Relaxed structures from a DFT study of Al(CH3)3F adsorbed on Al/Ir-terminated IrAl(110)

They can include metastable forms and reference structures, such as a clean host or a free molecule. Learned potentials proposed many of the starting structures, and made any amorphous part.

A slab (Al33C3FH9Ir32), relaxed in rev-vdW-DF2 with the first 32 atoms held:
78
Lattice="10.4141 0 0 -3.4714 9.8185 0 0 0 25" pbc="T T F"
Ir 0.868 1.227 6
Al 3.471 1.227 6
Ir 6.075 1.227 6
Al 8.678 1.227 6
Al 0 3.682 6
Ir 2.603 3.682 6
Al 5.207 3.682 6
Ir 7.81 3.682 6
Ir -0.868 6.136 6
Al 1.736 6.136 6
Ir 4.339 6.136 6
Al 6.943 6.136 6
Al -1.736 8.591 6
Ir 0.868 8.591 6
Al 3.471 8.591 6
Ir 6.075 8.591 6
Al 0 0 8.126
Ir 2.603 0 8.126
Al 5.207 0 8.126
Ir 7.81 0 8.126
Ir -0.868 2.455 8.126
Al 1.736 2.455 8.126
Ir 4.339 2.455 8.126
Al 6.943 2.455 8.126
Al -1.736 4.909 8.126
Ir 0.868 4.909 8.126
Al 3.471 4.909 8.126
Ir 6.075 4.909 8.126
Ir -2.603 7.364 8.126
Al 0 7.364 8.126
Ir 2.603 7.364 8.126
Al 5.207 7.364 8.126
Ir 6.077 1.228 10.193
Ir 0.835 1.266 10.231
Ir 2.554 3.701 10.233
Ir 7.853 3.66 10.226
Ir -0.832 6.103 10.227
Ir 4.332 6.141 10.193
Ir 0.868 8.59 10.192
Ir 6.068 8.596 10.194
Al 3.46 1.235 10.264
Al 8.676 1.225 10.27
Al 5.204 3.685 10.257
Al 1.737 6.14 10.272
Al 6.944 6.135 10.262
Al -1.739 8.592 10.257
Al 3.467 8.594 10.252
Al 0.006 3.676 10.367
Ir 2.594 0.009 12.259
Ir 4.327 2.462 12.259
Ir 6.06 4.923 12.265
Ir 2.612 7.394 12.255
Ir 7.793 7.372 12.265
Ir 4.313 9.803 12.255
Al 3.501 4.885 12.424
Al -3.434 9.797 12.42
Al 5.183 0.016 12.51
Ir 9.436 2.391 12.512
Al 6.866 2.483 12.457
Al 8.627 4.943 12.457
Ir 0.886 5.026 12.514
Al -0.048 7.426 12.454
Al 5.209 7.362 12.508
Al 1.814 2.399 12.755
H 8.52 0.587 14.436
C 9.044 1.565 14.542
Al 0.041 3.655 14.503
H 2.277 6.422 14.469
F 1.525 2.596 14.642
C 1.473 5.662 14.57
H 8.351 2.185 15.126
H 0.663 6.173 15.105
H 9.929 1.329 15.156
H 1.919 4.899 15.233
H 8.571 4.425 16.062
C -0.789 4.138 16.215
H -0.293 4.976 16.723
H -0.784 3.283 16.908

A slab (Al33C3FH9Ir32), relaxed in rev-vdW-DF2 with the first 32 atoms held:
78
Lattice="10.4141 0 0 -3.4714 9.8185 0 0 0 25" pbc="T T F"
Ir 0.868 1.227 6
Al 3.471 1.227 6
Ir 6.075 1.227 6
Al 8.678 1.227 6
Al 0 3.682 6
Ir 2.603 3.682 6
Al 5.207 3.682 6
Ir 7.81 3.682 6
Ir -0.868 6.136 6
Al 1.736 6.136 6
Ir 4.339 6.136 6
Al 6.943 6.136 6
Al -1.736 8.591 6
Ir 0.868 8.591 6
Al 3.471 8.591 6
Ir 6.075 8.591 6
Al 0 0 8.126
Ir 2.603 0 8.126
Al 5.207 0 8.126
Ir 7.81 0 8.126
Ir -0.868 2.455 8.126
Al 1.736 2.455 8.126
Ir 4.339 2.455 8.126
Al 6.943 2.455 8.126
Al -1.736 4.909 8.126
Ir 0.868 4.909 8.126
Al 3.471 4.909 8.126
Ir 6.075 4.909 8.126
Ir -2.603 7.364 8.126
Al 0 7.364 8.126
Ir 2.603 7.364 8.126
Al 5.207 7.364 8.126
Ir 0.864 1.229 10.19
Al 3.464 1.232 10.243
Ir 6.066 1.231 10.191
Ir 2.6 3.688 10.192
Ir 7.781 3.713 10.227
Ir 4.382 6.113 10.234
Ir -0.921 6.159 10.233
Ir 0.859 8.597 10.191
Ir 6.109 8.56 10.226
Al 8.675 1.228 10.256
Al -0.011 3.694 10.266
Al 5.202 3.68 10.269
Al 1.733 6.141 10.257
Al -1.737 8.598 10.273
Al 3.473 8.59 10.263
Al 6.946 6.125 10.376
Ir 2.61 0.044 12.25
Ir 4.287 2.44 12.244
Ir 7.787 0.017 12.265
Ir 9.522 2.479 12.258
Ir 0.854 4.928 12.261
Ir 2.578 7.382 12.265
Al 6.962 2.441 12.416
Al 0.02 7.355 12.427
Al 5.202 0.005 12.511
Al 10.364 0.075 12.453
Al 1.699 2.48 12.515
Al 3.395 4.935 12.496
Ir 5.952 4.855 12.497
Al 5.145 7.402 12.455
Ir -2.593 7.49 12.507
Al -1.654 4.879 12.755
C 5.98 3.77 14.457
Al 6.927 6.131 14.475
H -1.217 8.822 14.508
H 6.807 3.052 14.629
H 5.034 3.21 14.555
F 8.431 5.087 14.637
C -2.039 8.085 14.591
H -2.846 8.613 15.115
H -1.625 7.307 15.258
H 5.996 4.396 15.37
C 5.987 6.688 16.109
H 5.749 7.762 16.079
H 5.033 6.154 16.24
H 6.593 6.514 17.014

A slab (Al33C3FH9Ir32), relaxed in rev-vdW-DF2 with the first 32 atoms held:
78
Lattice="10.4141 0 0 -3.4714 9.8185 0 0 0 25" pbc="T T F"
Ir 0.868 1.227 6
Al 3.471 1.227 6
Ir 6.075 1.227 6
Al 8.678 1.227 6
Al 0 3.682 6
Ir 2.603 3.682 6
Al 5.207 3.682 6
Ir 7.81 3.682 6
Ir -0.868 6.136 6
Al 1.736 6.136 6
Ir 4.339 6.136 6
Al 6.943 6.136 6
Al -1.736 8.591 6
Ir 0.868 8.591 6
Al 3.471 8.591 6
Ir 6.075 8.591 6
Al 0 0 8.126
Ir 2.603 0 8.126
Al 5.207 0 8.126
Ir 7.81 0 8.126
Ir -0.868 2.455 8.126
Al 1.736 2.455 8.126
Ir 4.339 2.455 8.126
Al 6.943 2.455 8.126
Al -1.736 4.909 8.126
Ir 0.868 4.909 8.126
Al 3.471 4.909 8.126
Ir 6.075 4.909 8.126
Ir -2.603 7.364 8.126
Al 0 7.364 8.126
Ir 2.603 7.364 8.126
Al 5.207 7.364 8.126
Ir 0.856 1.233 10.19
Ir 6.066 1.23 10.192
Al 8.669 1.234 10.241
Ir 2.571 3.718 10.227
Ir 7.805 3.689 10.192
Ir -0.827 6.115 10.233
Ir 4.294 6.156 10.228
Ir 0.901 8.56 10.232
Ir 6.065 8.6 10.19
Al 3.466 1.227 10.257
Al -0.008 3.682 10.269
Al 5.194 3.691 10.266
Al 6.941 6.141 10.257
Al -1.736 8.591 10.263
Al 3.468 8.598 10.269
Al 1.743 6.131 10.38
Ir 7.804 0.057 12.244
Ir 9.49 2.443 12.245
Ir 2.571 0.023 12.266
Ir 4.307 2.475 12.26
Ir 6.044 4.933 12.261
Ir 7.777 7.387 12.266
Al 1.743 2.443 12.415
Al 5.219 7.361 12.415
Al 10.4 0.01 12.511
Al 5.149 0.073 12.486
Al 6.897 2.487 12.515
Ir 0.737 4.862 12.496
Al 8.59 4.939 12.488
Al -0.067 7.41 12.457
Ir 2.603 7.504 12.498
Al 3.534 4.864 12.751
C 0.717 3.851 14.492
Al 1.706 6.158 14.461
C 3.541 7.862 14.498
H -0.214 3.264 14.564
F 3.198 5.104 14.634
H 3.774 8.938 14.571
H 1.557 3.164 14.706
H 4.472 7.306 14.711
H 0.665 4.506 15.385
H 2.909 7.687 15.391
H -0.272 6.466 16.086
C 0.775 6.809 16.068
H 0.751 7.911 16.089
H 1.25 6.472 17.004
